Relaxed structures: I41/amd Sn(110) on P213 PdGa(110)

8 cells of Sn(110) on 3 of PdGa(110), with [1-11] along [1-11]; the film is strained by +0.8% and −4.4% in the plane and +1.7% along its normal. The learned potential PET-MAD placed the film on the substrate, for up to three pairs of terminations. DFT then relaxed up to 6 Å on each side of the interface, with the rest of the substrate held and the rest of the film rigid, and the same atoms of each slab alone.

The interface (Ga48Pd48Sn48), relaxed in r2SCAN+rVV10:
144
Lattice="4.8894 6.9147 0 -9.7789 6.9147 0 0 0 38.4" pbc="T T F"
Ga -1.315 1.845 6.715
Ga -6.205 8.759 6.715
Ga -1.315 8.759 6.715
Ga -3.192 3.65 6.976
Ga 1.698 3.65 6.976
Ga -3.192 10.565 6.976
Pd -5.578 4.193 7.649
Pd -0.689 4.193 7.649
Pd -5.578 11.108 7.649
Ga -4.187 6.311 7.666
Ga 0.703 6.311 7.666
Ga -4.187 13.225 7.666
Pd -6.681 6.895 8.294
Pd -1.791 6.895 8.294
Pd 3.098 6.895 8.294
Pd 0.712 1.762 8.595
Pd -4.177 8.677 8.595
Pd 0.712 8.677 8.595
Ga -1.686 2.374 9.39
Pd -3.15 4.474 9.415
Pd 1.739 4.474 9.415
Ga -6.576 9.289 9.39
Ga -1.686 9.289 9.39
Pd -3.15 11.389 9.415
Ga -5.672 5.191 9.996
Ga -0.783 5.191 9.996
Ga -5.672 12.105 9.996
Ga -8.101 6.936 10.404
Ga -3.211 6.936 10.404
Ga 1.678 6.936 10.404
Pd -0.711 0.714 11.076
Ga 0.761 2.801 11.08
Pd -5.601 7.629 11.076
Pd -0.711 7.629 11.076
Ga -4.128 9.716 11.08
Ga 0.761 9.716 11.08
Pd -1.731 3.446 11.816
Pd -6.621 10.361 11.816
Pd -1.731 10.361 11.816
Pd -4.193 5.186 12.056
Pd 0.696 5.186 12.056
Pd -4.193 12.101 12.056
Ga -6.566 5.829 12.8
Ga -1.677 5.829 12.8
Ga 3.212 5.829 12.8
Pd -8.03 7.899 12.8
Pd -3.141 7.899 12.8
Pd 1.749 7.899 12.8
Ga -0.768 1.729 13.443
Ga -5.657 8.643 13.443
Ga -0.768 8.643 13.443
Ga -3.212 3.457 13.886
Ga 1.677 3.457 13.886
Ga -3.212 10.372 13.886
Pd -5.589 4.189 14.521
Pd -0.701 4.189 14.517
Ga -4.133 6.279 14.5
Ga 0.756 6.278 14.496
Pd -5.592 11.095 14.519
Ga -4.131 13.186 14.498
Pd -6.639 6.918 15.236
Pd -1.755 6.928 15.239
Pd 3.138 6.928 15.234
Pd 0.695 1.725 15.527
Pd -4.192 8.646 15.528
Pd 0.701 8.648 15.523
Ga -1.692 2.385 16.215
Pd 1.727 4.457 16.247
Ga -6.588 9.275 16.22
Ga -1.695 9.287 16.204
Pd -3.163 4.454 16.265
Pd -3.165 11.364 16.272
Ga -0.781 5.199 16.844
Ga -5.656 12.102 16.842
Ga -5.638 5.181 16.854
Ga -8.132 6.916 17.273
Ga -3.235 6.925 17.291
Ga 1.652 6.938 17.277
Pd -0.724 0.755 17.952
Ga 0.764 2.817 17.988
Pd -5.604 7.652 17.977
Pd -0.707 7.677 17.961
Ga -4.173 9.704 18.001
Ga 0.747 9.757 18.009
Pd -6.651 10.364 18.64
Pd -1.778 3.491 18.705
Pd -1.743 10.3 18.661
Pd 0.663 5.188 18.89
Pd -4.215 5.236 19.006
Pd -4.23 12.059 18.968
Ga -6.678 5.71 19.424
Ga 3.133 5.788 19.485
Ga -1.716 5.831 19.584
Pd -7.99 7.906 19.651
Pd -3.136 7.927 19.678
Pd 1.77 7.909 19.694
Sn -0.713 1.928 20.577
Sn -0.715 8.458 20.695
Sn -5.379 7.507 20.998
Sn -3.165 10.361 21.05
Sn -3.345 3.807 21.158
Sn -7.233 10.013 21.249
Sn -4.47 13.182 21.432
Sn 0.855 5.865 21.497
Sn -0.903 10.966 23.076
Sn -1.413 4.934 23.194
Sn -3.078 7.46 23.228
Sn 0.471 2.518 23.346
Sn 3.127 5.73 23.382
Sn -7.29 6.693 23.422
Sn 1.288 8.425 23.378
Sn -4.981 10.026 23.395
Sn -2.083 9.403 25.345
Sn -0.918 0.852 25.379
Sn -4.581 5.977 25.356
Sn -0.325 6.835 25.353
Sn -3.917 12.021 25.428
Sn -2.711 3.471 25.477
Sn 1.583 4.302 25.46
Sn -6.42 8.607 25.495
Sn -0.495 3.55 27.471
Sn -6.607 5.279 27.471
Sn -2.329 6.144 27.471
Sn 1.95 7.008 27.471
Sn -8.44 7.872 27.471
Sn -4.162 8.736 27.471
Sn 0.116 9.601 27.471
Sn -5.996 11.329 27.471
Sn -1.716 1.829 29.657
Sn -3.549 4.422 29.657
Sn 0.729 5.286 29.657
Sn -5.383 7.015 29.657
Sn -1.105 7.879 29.657
Sn -7.216 9.608 29.657
Sn -2.938 10.472 29.657
Sn -4.772 13.065 29.657
Sn 0.426 2.25 31.67
Sn -1.408 4.843 31.67
Sn 2.871 5.707 31.67
Sn -7.519 6.572 31.67
Sn -3.241 7.436 31.67
Sn 1.037 8.3 31.67
Sn -5.075 10.029 31.67
Sn -0.796 10.893 31.67

The strained slab of I41/amd Sn(110) alone (Sn48), relaxed in r2SCAN+rVV10:
48
Lattice="4.8894 6.9147 0 -9.7789 6.9147 0 0 0 24" pbc="T T F"
Sn -3.486 3.694 6.787
Sn 0.792 4.556 6.79
Sn -5.318 6.286 6.789
Sn -1.042 7.151 6.789
Sn 3.239 8.017 6.787
Sn -7.153 8.878 6.788
Sn -2.876 9.742 6.788
Sn -4.705 12.34 6.789
Sn 0.294 2.164 8.747
Sn -1.54 4.757 8.746
Sn 2.739 5.622 8.745
Sn -7.65 6.486 8.748
Sn -3.374 7.35 8.747
Sn 0.906 8.214 8.744
Sn -5.207 9.944 8.744
Sn -0.928 10.806 8.745
Sn -2.483 2.732 10.943
Sn 1.795 3.598 10.944
Sn -4.317 5.322 10.945
Sn -0.039 6.19 10.943
Sn 4.24 7.052 10.944
Sn -6.151 7.92 10.944
Sn -1.872 8.782 10.945
Sn -3.706 11.374 10.944
Sn -0.484 3.591 13.013
Sn -6.595 5.32 13.013
Sn -2.317 6.184 13.013
Sn 1.961 7.048 13.013
Sn -8.429 7.913 13.013
Sn -4.151 8.777 13.013
Sn 0.128 9.642 13.013
Sn -5.984 11.37 13.013
Sn -1.704 1.869 15.2
Sn -3.538 4.462 15.2
Sn 0.74 5.327 15.2
Sn -5.372 7.055 15.2
Sn -1.093 7.92 15.2
Sn -7.205 9.648 15.2
Sn -2.927 10.513 15.2
Sn -4.76 13.106 15.2
Sn 0.437 2.291 17.213
Sn -5.675 4.019 17.213
Sn -1.396 4.884 17.213
Sn 2.882 5.748 17.213
Sn -7.508 6.612 17.213
Sn -3.23 7.477 17.213
Sn 1.048 8.341 17.213
Sn -5.063 10.07 17.213

The interface (Ga48Pd48Sn48), relaxed in r2SCAN+rVV10:
144
Lattice="4.8894 6.9147 0 -9.7789 6.9147 0 0 0 38.4" pbc="T T F"
Ga -3.08 3.571 6.611
Ga 1.809 3.571 6.611
Ga -3.08 10.486 6.611
Pd -5.529 4.178 7.247
Pd -0.64 4.178 7.247
Ga -4.182 6.335 7.243
Ga 0.708 6.335 7.243
Pd -5.529 11.092 7.247
Ga -4.182 13.249 7.243
Pd -6.639 6.857 7.922
Pd -1.75 6.857 7.922
Pd 3.14 6.857 7.922
Pd 0.76 1.762 8.139
Pd -4.129 8.677 8.139
Pd 0.76 8.677 8.139
Ga -1.638 2.327 8.747
Ga -6.527 9.242 8.747
Ga -1.638 9.242 8.747
Pd -3.142 4.474 8.999
Pd 1.747 4.474 8.999
Pd -3.142 11.389 8.999
Ga -5.647 5.168 9.56
Ga -0.758 5.168 9.56
Ga -5.647 12.082 9.56
Ga -8.1 6.951 9.947
Ga -3.211 6.951 9.947
Ga 1.679 6.951 9.947
Pd -0.705 0.719 10.617
Ga 0.773 2.796 10.594
Pd -5.594 7.634 10.617
Pd -0.705 7.634 10.617
Ga -4.116 9.71 10.594
Ga 0.773 9.71 10.594
Pd -1.717 3.437 11.321
Pd -6.606 10.352 11.321
Pd -1.717 10.352 11.321
Pd -4.165 5.189 11.647
Pd 0.725 5.189 11.647
Pd -4.165 12.104 11.647
Ga -6.566 5.829 12.32
Ga -1.677 5.829 12.32
Ga 3.212 5.829 12.32
Pd -8.03 7.899 12.32
Pd -3.141 7.899 12.32
Pd 1.749 7.899 12.32
Ga -0.768 1.729 12.963
Ga -5.657 8.643 12.963
Ga -0.768 8.643 12.963
Ga -3.212 3.457 13.406
Ga 1.677 3.457 13.406
Ga -3.212 10.372 13.406
Pd -5.585 4.202 14.049
Pd -0.696 4.202 14.049
Ga -4.122 6.272 14.049
Ga 0.768 6.272 14.049
Pd -5.585 11.116 14.049
Ga -4.122 13.187 14.049
Pd -6.638 6.913 14.748
Pd -1.753 6.924 14.758
Pd 3.144 6.93 14.766
Pd 0.704 1.73 15.041
Pd -4.184 8.643 15.048
Pd 0.713 8.647 15.033
Ga -6.586 9.287 15.716
Ga -1.682 9.289 15.738
Ga -1.677 2.381 15.759
Pd -3.141 4.48 15.774
Pd 1.757 4.472 15.777
Pd -3.153 11.371 15.799
Ga -5.641 5.174 16.391
Ga -0.739 5.2 16.377
Ga -5.647 12.122 16.397
Ga -8.124 6.912 16.815
Ga -3.205 6.936 16.852
Ga 1.697 6.954 16.85
Pd -5.613 7.632 17.445
Ga 0.772 9.738 17.446
Pd -0.684 0.757 17.512
Ga 0.8 2.83 17.482
Pd -0.697 7.658 17.477
Ga -4.136 9.708 17.471
Pd -1.767 3.489 18.21
Pd -1.783 10.32 18.235
Pd -6.634 10.361 18.197
Pd -4.186 5.168 18.496
Pd 0.703 5.192 18.46
Pd -4.236 12.048 18.508
Ga -6.645 5.761 19.012
Ga -1.672 5.824 19.058
Ga 3.101 5.766 19.131
Pd -8.009 7.87 19.231
Pd 1.847 7.973 19.241
Pd -3.154 7.858 19.335
Ga -0.525 1.994 19.812
Ga -5.546 8.743 19.76
Ga -0.576 8.705 19.787
Sn -3.321 3.505 20.686
Sn -3.095 10.202 20.777
Sn 0.519 4.401 21.049
Sn -4.808 6.24 21.047
Sn -4.341 13.017 21.027
Sn -1.434 6.918 21.683
Sn 2.797 7.46 21.754
Sn -7.525 8.783 21.757
Sn -0.859 10.586 22.938
Sn -5.077 9.739 23.187
Sn -1.7 4.335 23.275
Sn 2.67 5.019 23.381
Sn -7.491 6.109 23.471
Sn -0.081 1.834 23.625
Sn 0.544 8.033 23.64
Sn -3.609 7.147 23.653
Sn -4.481 5.004 25.479
Sn -0.261 5.895 25.502
Sn 4.031 6.681 25.541
Sn -6.338 7.909 25.521
Sn -2.003 8.765 25.521
Sn -3.849 11.219 25.481
Sn -2.67 2.499 25.622
Sn 1.569 3.377 25.562
Sn -0.591 3.151 27.613
Sn -6.703 4.879 27.613
Sn -2.425 5.744 27.613
Sn 1.853 6.608 27.613
Sn -8.537 7.472 27.613
Sn -4.258 8.337 27.613
Sn 0.02 9.201 27.613
Sn -6.092 10.93 27.613
Sn -1.812 1.429 29.799
Sn -3.646 4.022 29.799
Sn 0.632 4.886 29.799
Sn -5.479 6.615 29.799
Sn -1.201 7.479 29.799
Sn -7.313 9.208 29.799
Sn -3.035 10.072 29.799
Sn -4.868 12.665 29.799
Sn 0.33 1.85 31.812
Sn -1.504 4.443 31.812
Sn 2.774 5.308 31.812
Sn -7.616 6.172 31.812
Sn -3.337 7.036 31.812
Sn 0.941 7.901 31.812
Sn -5.171 9.629 31.812
Sn -0.893 10.494 31.812

The interface (Ga48Pd48Sn48), relaxed in r2SCAN+rVV10:
144
Lattice="4.8894 6.9147 0 -9.7789 6.9147 0 0 0 38.4" pbc="T T F"
Ga -4.102 6.286 6.689
Ga 0.788 6.286 6.689
Ga -4.102 13.201 6.689
Pd -5.523 4.22 6.759
Pd -0.634 4.22 6.759
Pd -5.523 11.134 6.759
Pd -6.585 6.853 7.31
Pd -1.695 6.853 7.31
Pd 3.194 6.853 7.31
Pd 0.72 1.734 7.583
Pd -4.17 8.649 7.583
Pd 0.72 8.649 7.583
Ga -1.718 2.341 8.02
Ga -6.607 9.256 8.02
Ga -1.718 9.256 8.02
Pd -3.146 4.461 8.301
Pd 1.743 4.461 8.301
Pd -3.146 11.376 8.301
Ga -5.694 5.167 8.99
Ga -0.805 5.167 8.99
Ga -5.694 12.082 8.99
Ga -8.092 6.941 9.328
Ga -3.203 6.941 9.328
Ga 1.686 6.941 9.328
Ga 0.766 2.805 9.942
Ga -4.123 9.72 9.942
Ga 0.766 9.72 9.942
Pd -0.718 0.729 9.997
Pd -5.607 7.644 9.997
Pd -0.718 7.644 9.997
Pd -1.733 3.431 10.694
Pd -6.623 10.345 10.694
Pd -1.733 10.345 10.694
Pd -4.156 5.184 11.002
Pd 0.734 5.184 11.002
Pd -4.156 12.099 11.002
Ga -6.566 5.829 11.691
Ga -1.677 5.829 11.691
Ga 3.212 5.829 11.691
Pd -8.03 7.899 11.691
Pd -3.141 7.899 11.691
Pd 1.749 7.899 11.691
Ga -0.768 1.729 12.334
Ga -5.657 8.643 12.334
Ga -0.768 8.643 12.334
Ga -3.212 3.457 12.777
Ga 1.677 3.457 12.777
Ga -3.212 10.372 12.777
Pd -5.585 4.202 13.42
Pd -0.696 4.202 13.42
Ga -4.122 6.272 13.42
Ga 0.768 6.272 13.42
Pd -5.585 11.116 13.42
Ga -4.122 13.187 13.42
Pd -6.638 6.915 14.164
Pd -1.749 6.915 14.164
Pd 3.141 6.915 14.164
Pd 0.699 1.723 14.414
Pd -4.193 8.641 14.413
Pd 0.704 8.642 14.404
Ga -1.7 2.366 15.104
Pd -3.15 4.457 15.136
Pd 1.749 4.465 15.143
Ga -6.591 9.281 15.11
Ga -1.697 9.282 15.073
Pd -3.166 11.37 15.153
Ga -5.65 5.18 15.758
Ga -0.754 5.176 15.761
Ga -5.626 12.102 15.782
Ga -8.119 6.888 16.242
Ga -3.237 6.92 16.213
Ga 1.678 6.946 16.229
Ga 0.745 2.836 16.838
Pd -0.696 7.639 16.835
Pd -0.698 0.741 16.875
Pd -5.619 7.65 16.879
Ga -4.148 9.736 16.856
Ga 0.759 9.738 16.872
Pd -1.726 10.351 17.499
Pd -1.765 3.478 17.555
Pd -6.64 10.377 17.568
Pd -4.223 5.204 17.841
Pd 0.687 5.193 17.856
Pd -4.219 12.054 17.969
Ga 3.149 5.866 18.436
Ga -6.591 5.807 18.542
Ga -1.688 5.831 18.49
Pd -8.096 7.919 18.64
Pd -3.229 7.922 18.626
Pd 1.737 7.964 18.693
Ga -0.755 1.765 19.197
Ga -0.83 8.477 19.154
Ga -5.737 8.592 19.231
Ga 1.58 3.55 19.598
Ga -3.221 3.734 19.646
Ga -3.005 10.385 19.638
Sn -5.448 11.264 20.641
Sn 2.344 6.648 21.171
Sn -8.003 7.274 21.236
Sn -6.103 4.823 21.262
Sn -1.963 5.763 21.276
Sn -3.909 8.238 21.337
Sn 0.401 9.025 21.45
Sn -0.304 3.115 21.559
Sn 2.011 4.056 23.225
Sn -0.619 0.611 23.287
Sn -6.167 8.39 23.314
Sn -3.717 11.866 23.3
Sn -4.253 5.767 23.359
Sn 0 6.527 23.379
Sn -1.95 9.325 23.376
Sn -2.572 3.203 23.523
Sn 0.929 2.09 25.432
Sn -7.001 6.348 25.432
Sn -4.57 9.795 25.438
Sn -5.216 3.759 25.533
Sn -0.883 4.579 25.546
Sn 3.397 5.449 25.484
Sn -2.689 7.221 25.451
Sn 1.562 7.994 25.479
Sn -1.321 1.971 27.534
Sn -3.154 4.564 27.534
Sn 1.124 5.428 27.534
Sn -4.988 7.157 27.534
Sn -0.71 8.021 27.534
Sn -6.821 9.75 27.534
Sn -2.543 10.614 27.534
Sn -4.377 13.208 27.534
Sn -0.097 3.707 29.721
Sn -6.209 5.435 29.721
Sn -1.93 6.3 29.721
Sn 2.348 7.164 29.721
Sn -8.042 8.028 29.721
Sn -3.764 8.893 29.721
Sn 0.514 9.757 29.721
Sn -5.598 11.486 29.721
Sn -0.4 0.671 31.734
Sn -2.233 3.264 31.734
Sn 2.045 4.128 31.734
Sn -4.067 5.857 31.734
Sn 0.211 6.721 31.734
Sn -5.9 8.45 31.734
Sn -1.622 9.314 31.734
Sn -3.456 11.907 31.734
